Relaxed point defects in Ti2V3C4 (C2/m)

Each is one defect in a periodic cell, named by the atoms that it adds and removes. Nearby atoms may have rearranged, and its site needn't be the most stable one. Unless it was free, the lattice is the bulk crystal's, which may come from another functional.

S in place of one C atom (C31STi16V24), relaxed in r2SCAN:
72
Lattice="3.5016 -5.9184 -6.3747 -7.0033 0 12.7494 -9.797 0 0.0087" pbc="T T T"
S -2.767 -5.916 -5.624
V 0.814 -5.917 -5.217
C -5.376 -5.917 -4.476
C -0.414 -4.42 -4.46
Ti -6.682 -4.44 -3.869
Ti -1.619 -5.916 -3.746
Ti -4.545 -5.917 -2.503
Ti 0.396 -4.414 -2.476
Ti -4.547 -2.966 -2.503
C -5.833 -4.442 -1.895
C -0.926 -2.96 -1.902
C -0.876 -5.916 -1.848
V -7.083 -5.917 -1.154
V -2.181 -4.434 -1.153
V -7.076 -2.959 -1.151
V -2.173 -1.472 -1.162
C -3.52 -2.986 -0.65
C -3.539 -5.916 -0.635
C -8.439 -4.445 -0.61
C -8.47 -1.504 -0.631
V -4.758 -1.578 -0.052
V -9.797 -5.916 0.019
V -4.902 -4.455 0
V -0.02 -2.973 -0.004
C -6.248 -5.917 0.632
C -1.353 -4.448 0.633
C -6.246 -2.957 0.633
C -1.35 -1.482 0.62
V -2.716 -5.916 1.157
V -7.619 -4.458 1.169
V -2.693 -2.978 1.163
V -7.74 -1.632 1.188
C -8.87 -5.916 1.912
C -3.965 -4.442 1.896
C -8.911 -3.001 1.92
C -3.916 -1.494 1.914
Ti -5.259 -5.916 2.492
Ti -10.174 -4.452 2.514
Ti -5.244 -2.958 2.489
Ti -10.184 -1.474 2.506
Ti -8.041 -5.916 3.887
Ti -3.146 -4.44 3.879
Ti -8.048 -2.949 3.872
Ti -3.106 -1.5 3.899
C -4.436 -5.916 4.473
C -9.321 -4.428 4.485
C -4.428 -2.955 4.473
C -9.335 -1.473 4.48
V -10.644 -5.916 5.141
V -5.674 -4.442 5.212
V -10.577 -2.956 5.224
V -5.683 -1.481 5.222
C -7.033 -5.917 5.744
C -11.972 -4.411 5.744
C -7.021 -2.928 5.725
C -11.941 -1.47 5.764
V -8.258 -4.337 6.322
V -3.501 -5.917 6.373
V -3.521 -2.941 6.37
V -8.404 -1.459 6.374
C -4.851 -4.433 6.995
C -9.747 -2.958 7.008
C -4.854 -1.466 7.007
V -6.195 -2.936 7.538
V -11.121 -1.457 7.543
V -11.242 -4.282 7.563
C -12.413 -2.914 8.295
C -7.467 -1.472 8.27
Ti -8.745 -2.956 8.863
Ti -13.676 -1.463 8.889
Ti -6.648 -1.475 10.254
C -12.822 -1.487 10.86
